Relaxed structures: P63mc CdS(10-10) on R-3m RbPrSe2(10-14)

6 cells of CdS(10-10) on 4 of RbPrSe2(10-14), with [2-423] along [3-2-1-1]; the film is strained by +2.5% and −4.7% in the plane and +1.4% along its normal. The learned potential PET-MAD placed the film on the substrate, for up to three pairs of terminations. DFT then relaxed up to 6 Å on each side of the interface, with the rest of the substrate held and the rest of the film rigid, and the same atoms of each slab alone.

The interface (72 Cd, 24 Pr, 24 Rb, 72 S and 48 Se atoms), relaxed in r2SCAN+rVV10:
240
Lattice="4.3778 9.3979 0 -13.1334 9.3979 0 0 0 51.84" pbc="T T F"
Se 0.003 1.775 6.56
Rb -10.939 8.479 6.624
Rb -6.561 8.479 6.624
Rb -2.183 8.479 6.624
Rb 2.195 8.479 6.624
Se -8.753 11.173 6.56
Se -4.375 11.173 6.56
Se 0.003 11.173 6.56
Pr -2.189 3.685 6.942
Pr -10.945 13.083 6.942
Pr -6.567 13.083 6.942
Pr -2.189 13.083 6.942
Se -4.378 5.785 6.951
Se 0 5.785 6.951
Se -8.756 15.183 6.951
Se -4.378 15.183 6.951
Se -2.189 3.831 9.852
Pr -4.379 5.929 9.945
Pr -0.002 5.929 9.945
Se -10.945 13.229 9.852
Se -6.567 13.229 9.852
Se -2.189 13.229 9.852
Pr -8.757 15.327 9.945
Pr -4.379 15.327 9.945
Rb 0.001 1.173 9.954
Rb -8.754 10.571 9.954
Rb -4.377 10.571 9.954
Rb 0.001 10.571 9.954
Se -10.949 7.962 10.14
Se -6.571 7.962 10.14
Se -2.193 7.962 10.14
Se 2.185 7.962 10.14
Se -4.378 5.931 12.999
Se 0 5.931 12.999
Se -8.756 15.329 12.999
Se -4.378 15.329 12.999
Rb -2.189 3.28 13.191
Pr -10.944 7.979 13.191
Pr -6.567 7.979 13.191
Pr -2.189 7.979 13.191
Pr 2.189 7.979 13.191
Rb -10.944 12.678 13.191
Rb -6.567 12.678 13.191
Rb -2.189 12.678 13.191
Se 0 0.629 13.384
Se -8.756 10.027 13.384
Se -4.378 10.027 13.384
Se 0 10.027 13.384
Se -10.944 7.97 16.195
Se -6.567 7.97 16.195
Se -2.189 7.97 16.195
Se 2.189 7.97 16.195
Pr 0 0.62 16.387
Rb -4.378 5.319 16.387
Rb 0 5.319 16.387
Pr -8.756 10.018 16.387
Pr -4.378 10.018 16.387
Pr 0 10.018 16.387
Rb -8.756 14.717 16.387
Rb -4.378 14.717 16.387
Se -2.189 2.668 16.58
Se -10.945 12.066 16.58
Se -6.567 12.066 16.58
Se -2.189 12.066 16.58
Se 0.015 0.633 19.436
Rb 2.18 7.386 19.437
Se -8.813 10.045 19.426
Se -4.371 10.037 19.397
Se 0.048 10.029 19.389
Pr -2.183 2.703 19.641
Rb -2.195 7.446 19.561
Pr -6.553 12.04 19.555
Pr -11.005 12.075 19.576
Pr -2.14 12.052 19.573
Rb -6.546 7.423 19.669
Se -8.774 14.118 19.708
Rb -6.534 16.778 19.698
Se -4.354 4.756 19.75
Se -0.019 4.758 19.77
Se -4.342 14.109 19.752
Se -6.662 12.134 22.435
Se -2.012 12.039 22.502
Se 2.249 6.753 22.578
Pr -8.791 14.2 22.574
Se -2.109 2.849 22.656
Pr -4.359 4.802 22.745
Pr -4.303 13.894 22.691
Pr -0.055 5.06 22.769
Se -2.396 7.148 22.87
Rb 0.206 9.515 22.887
Se -11.092 12.27 22.894
Rb -8.883 9.482 23.035
Rb -8.756 18.77 22.99
Se -6.639 6.779 23.06
Rb -4.549 9.701 23.146
Se -6.423 15.894 23.32
Cd -2.047 7.988 25.465
S -4.07 12.901 25.488
S -4.471 4.704 25.647
S -0.565 5.963 25.588
Cd -5.828 6.882 25.595
S 2.671 8.209 25.626
S -11.055 9.458 25.595
S -7.434 10.873 25.63
Cd -11.926 11.775 25.584
Cd -5.276 15.207 25.696
Cd 1.586 10.267 26.363
Cd -8.305 12.978 26.378
S -4.222 8.636 26.662
S -0.86 10.159 26.683
Cd -1.84 12.607 26.67
Cd -5.221 11.046 26.794
S -1.074 2.532 26.893
Cd -2.308 4.752 26.938
Cd 1.472 6.467 26.93
S -10.679 13.494 26.914
Cd -8.32 17.511 26.885
S -7.93 7.139 26.969
Cd -8.976 9.443 27.003
S -7.333 15.123 27.101
S -2.009 13.387 29.145
S -2.776 5.68 29.238
Cd -3.891 7.989 29.158
Cd -0.277 9.552 29.176
S -5.658 11.857 29.181
Cd -0.922 1.674 29.288
Cd -7.476 6.276 29.303
S 0.867 7.259 29.256
S -9.346 10.379 29.302
Cd -10.452 12.65 29.291
S -8.609 18.195 29.298
Cd -6.733 14.148 29.354
S 0.517 3.297 30.528
Cd -4.23 4.021 30.5
Cd -0.582 5.587 30.5
Cd 3.066 7.154 30.5
S -6.05 7.996 30.528
Cd -10.797 8.72 30.5
S -2.402 9.562 30.528
Cd -7.149 10.286 30.5
S 1.246 11.129 30.528
Cd -3.5 11.852 30.5
S -8.969 14.261 30.528
S -5.32 15.828 30.528
Cd 0.878 2.455 32.893
S -4.59 4.863 32.865
S -0.942 6.43 32.865
Cd -5.689 7.154 32.893
S 2.706 7.996 32.865
Cd -2.041 8.72 32.893
S -11.157 9.562 32.865
Cd 1.607 10.287 32.893
S -7.509 11.129 32.865
S -3.861 12.695 32.865
Cd -8.608 13.419 32.893
Cd -4.96 14.986 32.893
Cd -2.406 4.804 34.142
Cd 1.242 6.37 34.142
Cd -8.973 9.503 34.142
Cd -5.324 11.069 34.142
Cd -1.676 12.636 34.142
Cd -8.243 17.335 34.142
S -1.307 2.514 34.17
S -7.874 7.213 34.17
S -4.226 8.779 34.17
S -0.578 10.346 34.17
S -10.793 13.478 34.17
S -7.144 15.045 34.17
Cd -0.947 1.672 36.535
S -2.766 5.646 36.507
Cd -7.513 6.371 36.535
S 0.882 7.213 36.507
Cd -3.865 7.937 36.535
Cd -0.217 9.503 36.535
S -9.333 10.345 36.507
S -5.685 11.912 36.507
Cd -10.432 12.636 36.535
S -2.037 13.478 36.507
Cd -6.784 14.202 36.535
S -8.603 18.177 36.507
S 0.517 3.297 37.812
Cd -4.23 4.021 37.784
Cd -0.582 5.587 37.784
Cd 3.066 7.154 37.784
S -6.05 7.996 37.812
Cd -10.797 8.72 37.784
S -2.402 9.562 37.812
Cd -7.149 10.286 37.784
S 1.246 11.129 37.812
Cd -3.5 11.852 37.784
S -8.969 14.261 37.812
S -5.32 15.828 37.812
S -4.59 4.863 40.149
S -0.942 6.43 40.149
S 2.706 7.996 40.149
S -11.157 9.562 40.149
S -7.509 11.129 40.149
S -3.861 12.695 40.149
Cd 0.878 2.455 40.177
Cd -5.689 7.154 40.177
Cd -2.041 8.72 40.177
Cd 1.607 10.287 40.177
Cd -8.608 13.419 40.177
Cd -4.96 14.986 40.177
Cd -2.382 4.752 41.353
Cd 1.267 6.318 41.353
Cd -8.948 9.451 41.353
Cd -5.3 11.017 41.353
Cd -1.652 12.584 41.353
Cd -8.219 17.282 41.353
S -1.288 2.467 41.493
S -7.855 7.166 41.493
S -4.207 8.732 41.493
S -0.559 10.299 41.493
S -10.774 13.431 41.493
S -7.125 14.997 41.493
S -2.726 5.574 43.745
S 0.922 7.14 43.745
S -9.293 10.273 43.745
S -5.645 11.839 43.745
S -1.997 13.405 43.745
S -8.563 18.104 43.745
Cd -0.946 1.633 43.927
Cd -7.513 6.332 43.927
Cd -3.865 7.898 43.927
Cd -0.216 9.465 43.927
Cd -10.431 12.597 43.927
Cd -6.783 14.164 43.927
Cd -4.026 3.565 44.448
Cd -0.377 5.131 44.448
Cd -10.592 8.264 44.448
Cd -6.944 9.83 44.448
Cd -3.296 11.397 44.448
Cd -9.863 16.096 44.448
S 0.592 3.089 45.251
S -5.975 7.788 45.251
S -2.327 9.354 45.251
S 1.321 10.92 45.251
S -8.894 14.053 45.251
S -5.245 15.619 45.251

The strained slab of P63mc CdS(10-10) alone (72 Cd and 72 S atoms), relaxed in r2SCAN+rVV10:
144
Lattice="4.3778 9.3979 0 -13.1334 9.3979 0 0 0 33.6" pbc="T T F"
S -4.521 4.69 6.889
S -0.872 6.257 6.889
S 2.776 7.823 6.888
S -11.087 9.389 6.889
S -7.439 10.956 6.889
S -3.791 12.522 6.889
Cd -5.489 6.732 7.691
Cd -1.841 8.298 7.691
Cd 1.807 9.865 7.692
Cd -12.056 11.431 7.691
Cd -8.408 12.997 7.691
Cd -4.76 14.564 7.691
Cd -2.408 4.796 8.209
Cd 1.24 6.362 8.209
Cd -8.975 9.495 8.209
Cd -5.327 11.061 8.209
Cd -1.679 12.627 8.209
Cd -8.245 17.326 8.209
S -1.27 2.471 8.393
S -7.837 7.17 8.393
S -4.189 8.737 8.393
S -0.54 10.303 8.393
S -10.755 13.436 8.393
S -7.107 15.002 8.393
S -2.749 5.626 10.649
S 0.899 7.192 10.649
S -9.316 10.325 10.649
S -5.668 11.891 10.649
S -2.02 13.457 10.649
S -8.586 18.156 10.649
Cd -0.924 1.646 10.783
Cd -7.491 6.345 10.783
Cd -3.843 7.911 10.783
Cd -0.195 9.477 10.783
Cd -10.409 12.61 10.783
Cd -6.761 14.176 10.783
S 0.515 3.324 11.988
Cd -4.232 4.048 11.96
Cd -0.584 5.614 11.96
Cd 3.064 7.18 11.96
S -6.052 8.023 11.988
Cd -10.799 8.746 11.96
S -2.404 9.589 11.988
Cd -7.15 10.313 11.96
S 1.244 11.155 11.988
Cd -3.502 11.879 11.96
S -8.97 14.288 11.988
S -5.322 15.854 11.988
S -4.592 4.89 14.325
S -0.944 6.456 14.325
S 2.704 8.023 14.325
S -11.159 9.589 14.325
S -7.511 11.155 14.325
S -3.863 12.722 14.325
Cd 0.876 2.482 14.353
Cd -5.691 7.181 14.353
Cd -2.043 8.747 14.353
Cd 1.605 10.313 14.353
Cd -8.61 13.446 14.353
Cd -4.961 15.012 14.353
S -1.309 2.541 15.63
Cd -2.408 4.831 15.602
Cd 1.24 6.397 15.602
S -7.876 7.24 15.63
S -4.228 8.806 15.63
Cd -8.974 9.53 15.602
S -0.58 10.372 15.63
Cd -5.326 11.096 15.602
Cd -1.678 12.662 15.602
S -10.795 13.505 15.63
S -7.146 15.071 15.63
Cd -8.245 17.361 15.602
Cd -0.948 1.698 17.995
S -2.768 5.673 17.967
Cd -7.515 6.397 17.995
S 0.88 7.24 17.967
Cd -3.867 7.964 17.995
Cd -0.219 9.53 17.995
S -9.335 10.372 17.967
S -5.687 11.938 17.967
Cd -10.434 12.663 17.995
S -2.039 13.505 17.967
Cd -6.785 14.229 17.995
S -8.605 18.204 17.967
Cd -4.232 4.048 19.244
Cd -0.584 5.614 19.244
Cd 3.064 7.18 19.244
Cd -10.799 8.746 19.244
Cd -7.15 10.313 19.244
Cd -3.502 11.879 19.244
S 0.515 3.324 19.272
S -6.052 8.023 19.272
S -2.404 9.589 19.272
S 1.244 11.155 19.272
S -8.97 14.288 19.272
S -5.322 15.854 19.272
Cd 0.876 2.482 21.637
S -4.592 4.89 21.609
S -0.944 6.456 21.609
Cd -5.691 7.181 21.637
S 2.704 8.023 21.609
Cd -2.043 8.747 21.637
S -11.159 9.589 21.609
Cd 1.605 10.313 21.637
S -7.511 11.155 21.609
S -3.863 12.722 21.609
Cd -8.61 13.446 21.637
Cd -4.961 15.012 21.637
Cd -2.384 4.779 22.814
Cd 1.265 6.345 22.814
Cd -8.95 9.478 22.814
Cd -5.302 11.044 22.814
Cd -1.654 12.61 22.814
Cd -8.221 17.309 22.814
S -1.29 2.494 22.953
S -7.857 7.192 22.953
S -4.209 8.759 22.953
S -0.561 10.325 22.953
S -10.775 13.458 22.953
S -7.127 15.024 22.953
S -2.728 5.6 25.205
S 0.92 7.167 25.205
S -9.295 10.299 25.205
S -5.647 11.866 25.205
S -1.999 13.432 25.205
S -8.565 18.131 25.205
Cd -0.948 1.66 25.387
Cd -7.515 6.359 25.387
Cd -3.866 7.925 25.387
Cd -0.218 9.492 25.387
Cd -10.433 12.624 25.387
Cd -6.785 14.19 25.387
Cd -4.027 3.592 25.909
Cd -0.379 5.158 25.909
Cd -10.594 8.291 25.909
Cd -6.946 9.857 25.909
Cd -3.298 11.423 25.909
Cd -9.864 16.122 25.909
S 0.59 3.115 26.712
S -5.977 7.814 26.712
S -2.329 9.381 26.712
S 1.319 10.947 26.712
S -8.895 14.08 26.712
S -5.247 15.646 26.712
